Relaxed structures from a DFT study of an O vacancy near the interface of amorphous Al2O3 on amorphous InGa3Zn2O8

They can include metastable forms and reference structures, such as a clean host or a free molecule. Learned potentials proposed many of the starting structures, and made any amorphous part.

A periodic cell (Al104Ga60In20O315Zn40), relaxed in HSE06:
539
Lattice="11 11 0 -11 11 0 0 0 25.3497" pbc="T T T"
Ga -2.603 3.95 0.239
O 7.783 9.37 0.239
Ga -2.648 14.918 0.218
O -3.085 9.381 0.25
O 0.328 9.909 0.297
O 0.209 20.917 0.28
In 2.533 3.918 0.399
In 2.513 14.909 0.415
Zn 7.18 11.228 0.609
Zn 3.57 11.787 0.561
O 5.572 7.187 0.681
Zn -3.365 11.335 0.747
Zn -7.44 11.7 0.669
O -5.191 7.187 0.878
Ga -1.367 9.096 0.949
Ga 5.553 16.263 0.941
Ga -1.488 20.113 0.947
Ga 3.45 7.339 1
Ga -5.465 16.237 0.962
Ga 3.272 18.328 1.015
O -2.053 5.519 1.148
O 3.682 5.465 1.147
O 3.691 16.5 1.056
In -0.017 6.2 1.234
O 1.527 7.721 1.184
O 5.769 14.132 1.194
O -5.212 14.188 1.199
O -2.091 16.473 1.16
In -0.088 17.19 1.226
O 1.418 18.733 1.183
O 3.377 10.117 1.495
O -1.956 2.886 1.593
O -2.034 13.841 1.598
O 0.314 0.985 1.735
Zn -0.012 2.901 1.681
O -7.761 10.141 1.742
O -8.064 13.317 1.668
O 2.982 13.317 1.685
Zn -0.089 13.871 1.674
O 0.386 12.001 1.758
Zn 1.559 9.673 1.905
Zn -9.619 9.816 1.885
O -1.952 10.53 2.191
O 8.886 10.566 2.177
O -4.665 11.364 2.194
O -1.103 7.802 2.347
O 6.004 11.254 2.307
O 0.732 15.484 2.335
O -1.168 18.812 2.333
O 0.757 4.531 2.366
Ga -4.94 13.104 2.617
Ga 5.981 13.095 2.639
O -7.107 7.814 2.707
O -5.045 5.447 2.791
Zn -2.665 6.419 2.8
O 3.916 7.888 2.764
O -5.021 16.542 2.79
Zn -2.744 17.402 2.784
Ga 4.311 10.234 3.029
O 7.216 8.001 3.07
Ga 10.23 11.413 3.128
Ga -5.388 7.272 3.152
O -3.73 7.976 3.219
Ga -0.615 11.354 3.183
Zn -2.308 3.653 3.276
Zn -2.316 14.673 3.277
Ga 5.573 7.319 3.352
Ga -7.182 9.901 3.448
In -3.701 9.996 3.479
Ga 2.796 12.965 3.464
Ga -8.163 13.054 3.46
O 0.506 9.828 3.608
In 7.336 9.965 3.556
O 0.329 20.867 3.59
O -6.34 13.569 3.843
O 1.011 6.814 3.929
O 7.306 13.367 3.857
O -3.714 13.458 3.947
O 4.619 13.53 3.895
Zn -6.249 15.627 3.928
O 0.956 17.736 3.891
Ga -0.264 8.123 3.971
O 3.022 11.229 3.977
Zn 4.763 15.578 3.96
Ga -0.287 19.085 3.95
Ga 1.322 4.914 4.086
O -8.162 11.387 4.129
Ga 1.242 15.816 4.072
O -1.003 1.861 4.292
O -2.333 5.207 4.319
O -0.987 12.816 4.287
O -2.304 16.238 4.306
Zn 2.827 18.128 4.305
Zn 2.801 7.386 4.416
O 5.403 9.691 4.373
O -5.6 9.779 4.357
O 1.809 3.033 4.571
O 1.741 13.899 4.583
O 3.12 5.338 4.695
O 3.065 16.175 4.677
O -5.951 7.199 5.04
O -8.066 8.938 4.981
Zn 2.057 9.851 5.023
O -2.384 10.661 4.974
O 8.644 10.689 4.996
Zn -9.428 10.353 5.103
O 5.159 7.235 5.174
Ga -2.691 12.509 5.205
Ga 8.285 12.527 5.216
O -0.963 8.046 5.637
Ga 5.408 13.431 5.61
Ga -5.524 13.474 5.554
O -5.104 15.274 5.62
O -0.962 19.037 5.629
O 5.885 15.215 5.656
O 0.523 4.732 5.807
O 0.513 15.683 5.809
Zn -0.32 2.964 5.859
Ga -6.39 8.842 5.907
Ga 4.347 8.827 5.87
Zn -0.287 13.875 5.862
O 6.591 12.12 6.06
O -4.37 12.161 6.097
In -3.204 4.963 6.226
In -3.2 15.975 6.206
Zn 4.784 5.889 6.439
Zn 4.817 16.923 6.408
O -2.278 2.85 6.501
In 2.437 3.895 6.519
O -2.245 13.844 6.492
In 2.428 14.901 6.523
Zn -0.244 6.362 6.605
O 0.945 10.27 6.57
Zn -0.257 17.343 6.571
In -1.938 9.538 6.71
In 9.161 9.595 6.747
O -6.961 13.453 6.727
O 0.603 21.287 6.719
O 3.969 13.386 6.77
O -6.481 10.426 6.949
O 4.476 10.396 6.957
O -3.942 9.172 7.214
O 7.152 9.203 7.281
Ga -4.722 10.823 7.347
Ga 6.249 10.775 7.319
O 0.942 2.502 7.446
O 0.986 13.465 7.442
O -1.808 5.722 7.465
O 1.322 7.081 7.498
Zn 1.792 11.688 7.476
O -1.811 16.718 7.457
O 1.349 18.044 7.457
O -4.676 6.027 7.628
O -6.759 8.024 7.725
O 3.664 16.086 7.726
O -4.683 16.993 7.656
O 3.619 5.088 7.756
O 4.213 8.013 7.777
Ga 0.927 8.809 7.751
Zn -9.52 11.634 7.756
Ga 0.886 19.735 7.791
O -2.122 11.248 8.076
O 8.958 11.288 8.113
O -0.835 8.895 8.438
Ga -6.571 12.923 8.434
Ga 4.454 12.907 8.488
In -2.955 13.201 8.469
In 8.052 13.195 8.504
O -0.851 19.811 8.477
Ga -7.133 9.763 8.619
Zn 2.863 6.706 8.72
In 6.192 7.817 8.745
Ga 3.864 9.725 8.677
O 6.131 12.133 8.655
O -4.888 12.156 8.678
Zn 2.894 17.704 8.693
In -4.815 7.824 8.776
O -7.861 11.721 8.848
O -8.928 9.464 8.939
O 3.16 11.705 8.883
Ga 5.451 15.832 8.914
O -3.875 3.988 9.014
O 2.074 9.418 9.009
Ga -5.538 15.824 8.956
O -3.865 14.974 9.069
Ga 0.377 2.752 9.228
Zn -2.2 5.127 9.235
Ga 0.39 13.683 9.223
Zn -2.191 16.101 9.223
O -1.345 3.224 9.548
O -1.336 14.197 9.504
O -5.533 9.691 9.606
O 5.48 9.684 9.621
O 0.289 0.889 9.727
O -6.507 14.286 9.652
O 4.505 14.298 9.661
Ga -1.395 10.943 9.788
Ga 9.621 10.968 9.834
O 0.234 11.886 9.806
O 1.619 14.935 9.828
O 1.612 3.957 9.864
O -6.121 6.299 9.945
O -3.178 7.322 9.935
Ga -1.451 7.917 9.878
Ga -1.504 18.91 9.925
O 4.889 6.286 9.973
O -3.222 18.325 9.978
O -0.895 6.247 10.348
Zn 1.892 11.001 10.31
Zn -9.039 11.035 10.353
O -0.929 17.232 10.352
Zn -4.719 11.242 10.549
Zn 6.3 11.22 10.556
O -2.795 12 10.554
O 8.217 12.027 10.573
O 2.138 17.905 10.636
O 2.168 6.887 10.687
Ga 3.093 3.347 10.836
Ga 3.089 14.352 10.835
O -1.198 9.468 10.975
O -1.202 20.479 10.995
In 0.749 5.403 11.216
In 0.746 16.405 11.151
O -8.005 9.798 11.36
O 2.972 9.83 11.375
O -8.537 12.745 11.517
O 2.466 12.768 11.545
In -1.861 13.582 11.649
In -1.836 2.614 11.692
Zn -3.142 6.336 11.727
Zn -3.181 17.308 11.734
Ga 4.448 17.369 11.75
Ga 4.419 6.37 11.76
Ga 2.22 8.294 11.918
Ga 2.21 19.278 11.906
O -0.026 14.542 11.98
O 3.58 15.672 12.039
O -0.008 3.55 12.074
O -2.797 4.471 12.137
O 3.571 4.656 12.052
O -5.666 12.017 12.07
O 5.347 12.025 12.058
O -2.785 15.45 12.151
O -4.913 6.929 12.387
O 6.068 6.901 12.424
Zn -7.313 11.158 12.542
Zn 3.674 11.199 12.521
O -0.696 1.068 12.814
Ga 1.082 1.544 12.79
Ga -1.134 9.097 12.832
O -0.694 12.111 12.842
Ga 1.093 12.557 12.82
Ga -1.14 20.093 12.852
O 3.508 7.474 13.005
O -2.494 7.848 12.96
O 0.638 8.325 12.996
O 3.508 18.456 12.981
O -2.499 18.84 12.964
O 0.638 19.313 12.992
O 0.671 5.647 13.312
O 0.634 16.638 13.273
Ga -4.8 12.857 13.416
Ga 6.208 12.861 13.41
Ga -4.25 8.244 13.54
Ga 6.741 8.235 13.543
O -9.022 11.066 13.517
O 1.983 11.095 13.547
O -2.959 13.11 13.62
O 8.05 13.112 13.615
O -4.994 14.664 13.694
O 6.014 14.67 13.684
Al 0.064 15.052 13.692
Al -3.159 4.101 13.828
Al 0.154 4.062 13.842
Zn 4.135 4.145 13.786
O -4.421 10.036 13.79
O 6.581 10.028 13.793
Al -3.166 15.085 13.837
Zn 4.142 15.149 13.775
O 1.376 2.797 14.046
O 1.298 13.861 14.077
Al 0.729 7.068 14.285
Al 0.72 18.044 14.271
O -1.276 10.028 14.417
O 9.735 10.021 14.438
O -1.455 4.03 14.601
Ga 9.462 11.943 14.576
Ga -1.538 11.952 14.583
O -1.441 15.033 14.605
O -3.48 5.613 14.798
Al -7.238 7.493 14.818
Al 3.762 7.508 14.842
O -3.484 16.6 14.805
O 4.222 5.71 15.037
O 4.236 16.709 15.031
O -5.203 7.615 15.093
O 5.797 7.614 15.109
O -7.602 9.296 15.086
O 3.399 9.309 15.111
Al -8.961 10.476 15.144
O -5.46 12.361 15.127
O 5.538 12.361 15.116
Al 2.043 10.487 15.171
O 2.112 6.814 15.288
O -0.648 7.289 15.326
Al -4.494 10.845 15.321
Al 6.495 10.84 15.322
O 2.114 17.781 15.258
O -0.645 18.28 15.325
O 3.329 3.435 15.522
O 3.33 14.436 15.502
Al -5.093 5.792 15.633
Al -5.102 16.797 15.637
Al -2.204 6.497 15.74
Al -2.207 17.496 15.738
Al 1.514 2.513 15.821
Al 1.48 13.523 15.849
O -0.426 1.911 15.873
O 0.855 4.294 15.896
Al 2.559 5.135 15.868
Al -1.022 9.004 15.916
O -2.903 11.376 15.914
O 8.089 11.381 15.907
O -0.434 12.911 15.901
Al 2.588 16.13 15.892
Al -1.006 19.994 15.939
O 0.697 9.669 16.045
O 0.721 20.654 16.038
O -2.696 8.223 16.092
O -8.663 11.954 16.052
O 2.328 11.977 16.057
O 0.895 15.288 16.124
O -2.688 19.221 16.103
Al -6.164 13.705 16.174
Al 4.831 13.7 16.168
Al -1.127 3.571 16.384
Al -1.119 14.577 16.399
O -5.219 9.808 16.52
O 5.777 9.805 16.53
O -5.136 15.134 16.494
O 5.872 15.125 16.484
Al -4.37 8.217 16.736
Al 6.639 8.221 16.747
Al -6.885 9.361 16.72
Al 4.11 9.362 16.754
O -1.945 5.188 16.94
O -1.946 16.189 16.936
O -2.822 2.876 16.969
O 4.101 7.648 17.016
O -6.879 7.655 17.014
O -2.836 13.879 16.955
O -4.248 6.378 17.178
O -4.246 17.381 17.183
Al -3.61 4.421 17.368
Al -3.61 15.429 17.364
Al -2.94 12.22 17.477
Al 8.061 12.212 17.476
O 2.651 5.305 17.614
O -8.024 10.2 17.645
O 2.94 10.207 17.638
O 2.721 16.323 17.631
O -6.596 12.951 17.668
O 4.404 12.951 17.665
O 1.641 2.57 17.771
Al 1.188 9.629 17.78
O 1.633 13.541 17.813
Al 1.222 20.625 17.766
Al -8.22 12.029 17.912
Al 2.77 12.037 17.921
Al 2.934 6.978 18.147
O -0.725 9.12 18.131
O -0.707 20.123 18.102
O -0.573 3.482 18.202
O 1.48 7.964 18.24
O -0.608 14.472 18.218
Al 1.263 15.357 18.228
Al 2.968 17.992 18.166
O 1.503 18.966 18.238
Al 1.272 4.342 18.339
O -4.368 11.623 18.335
O 6.638 11.625 18.339
Al 0.034 1.812 18.532
O -4.071 8.543 18.461
O 6.931 8.54 18.477
O -1.554 11.82 18.496
O 9.476 11.826 18.467
Al 0.014 12.815 18.549
O 0.211 5.741 18.609
O -9.993 11.214 18.582
O 0.97 11.21 18.599
O 0.21 16.749 18.573
Al -3.664 6.841 18.932
Al -3.652 17.839 18.938
Al -1.445 5.072 18.961
Al -0.164 7.449 18.964
Al -1.434 16.071 18.955
Al -0.147 18.447 18.954
O -3.403 4.789 19.09
O -1.92 6.872 19.088
O -3.399 15.794 19.086
O -1.908 17.877 19.092
Al -5.765 12.566 19.214
Al 5.235 12.557 19.213
Al 9.576 10.262 19.33
Al -4.528 10.072 19.372
Al 6.475 10.065 19.407
Al -1.464 10.251 19.353
O 4.8 9.371 19.623
O -6.162 9.357 19.692
O -7.501 11.941 19.67
O 3.503 11.935 19.663
O 3.561 6.799 19.767
O 3.555 17.825 19.802
O 1.954 15.274 20.038
O 1.975 4.25 20.068
O -4.945 6.453 20.101
O 6.062 6.453 20.105
O -4.939 13.919 20.133
O 6.04 13.929 20.143
O 0.585 1.9 20.245
O -2.962 10.059 20.237
O 8.082 10.105 20.207
O 0.547 12.9 20.262
Al -9.894 11.151 20.471
Al 1.046 11.153 20.476
Al -4.758 15.708 20.523
Al 6.231 15.715 20.536
Al 4.997 7.848 20.614
O -8.773 9.745 20.616
O 2.172 9.749 20.589
O -5.192 11.477 20.63
O 5.827 11.475 20.629
O -1.136 4.71 20.688
O 0.269 7.502 20.685
Al -6 7.836 20.674
Al -7.102 10.494 20.691
Al 3.845 10.463 20.657
O -1.125 15.713 20.68
O 0.291 18.508 20.674
Al 3.035 5.499 20.811
O -0.493 10.325 20.785
Al 3.014 16.498 20.808
O -0.444 21.329 20.76
Al 1.407 3.034 21.246
Al 1.378 14.07 21.21
O 4.456 4.596 21.382
O 4.452 15.632 21.42
Al 0.137 5.829 21.534
Al 1.807 8.157 21.53
O 6.339 8.656 21.549
Al -4.341 12.831 21.486
Al 6.664 12.836 21.48
Al 0.131 16.842 21.527
Al 1.831 19.147 21.546
O -4.667 8.556 21.683
O 1.897 6.26 21.915
O -7.311 8.167 21.936
O 3.679 8.224 21.862
Al -3.311 9.557 21.906
Al 7.717 9.6 21.865
O 1.883 17.247 21.931
O -2.661 13.335 21.986
O 8.329 13.366 21.99
O -3.72 15.872 22.029
O -3.74 4.899 22.053
Al -2.032 15.214 22.147
Al -2.051 4.231 22.156
O 2.759 13.469 22.214
O -9.891 11.406 22.265
O 1.073 11.4 22.266
O -8.22 13.44 22.257
O 0.516 3.989 22.393
O 0.489 14.983 22.396
O -6.982 10.922 22.505
O 3.989 10.957 22.462
Al -0.292 10.175 22.598
Al -0.279 21.192 22.575
O -1.814 9.056 22.726
Al -6.779 14.39 22.657
Al 4.206 14.387 22.657
O -1.814 20.073 22.705
O -1.116 6.037 22.781
O 7.205 11.107 22.844
O 5.699 13.451 22.847
O -1.126 17.054 22.764
O -3.812 11.082 22.87
O -5.287 13.463 22.85
O 0.904 8.833 23.039
Al -8.426 11.814 23.049
Al 2.546 11.85 22.99
O 0.891 19.835 23.043
O 5.093 6.407 23.382
Al -4.347 16.761 23.432
Al -4.342 5.783 23.475
Al -6.708 7.923 23.543
Al 4.271 7.905 23.463
Al 5.466 10.795 23.455
Al -2.486 12.337 23.466
Al 8.523 12.373 23.478
Al -1.683 18.49 23.53
O -5.913 6.403 23.601
Al -1.654 7.48 23.558
Al -5.531 10.792 23.561
O 10.033 11.495 23.845
O -1.678 3.78 23.944
O -0.976 11.471 23.893
O -1.683 14.797 23.946
O -3.353 18.12 24.012
Al 0.09 3.977 24.063
O -3.32 7.115 24.051
O 5.446 9.143 24.096
Al 0.082 14.977 24.07
O -5.532 9.141 24.221
O 4.087 14.424 24.424
O -6.892 14.498 24.414
O 2.956 7.991 24.623
O 2.141 11.616 24.644
O -8.88 11.541 24.694
O 2.93 19.053 24.67
O -4.302 4.563 24.845
Al 1.146 8.399 24.784
Al -5.242 13.593 24.77
Al 5.796 13.606 24.757
O -4.314 15.595 24.829
Al 1.07 19.421 24.791
O 5.273 11.811 24.91
O -5.856 11.879 24.906
O -3.417 12.908 24.868
O 7.583 12.901 24.888
O 0.969 5.157 25.01
O -0.636 7.721 24.996
Al 6.616 8.176 25.023
O 0.955 16.165 25.019
O -0.714 18.73 24.994
O 0.56 2.606 25.069
Al -4.296 8.196 25.106
O 0.545 13.609 25.087
Al 0.405 0.772 25.203
Al 0.448 11.76 25.232
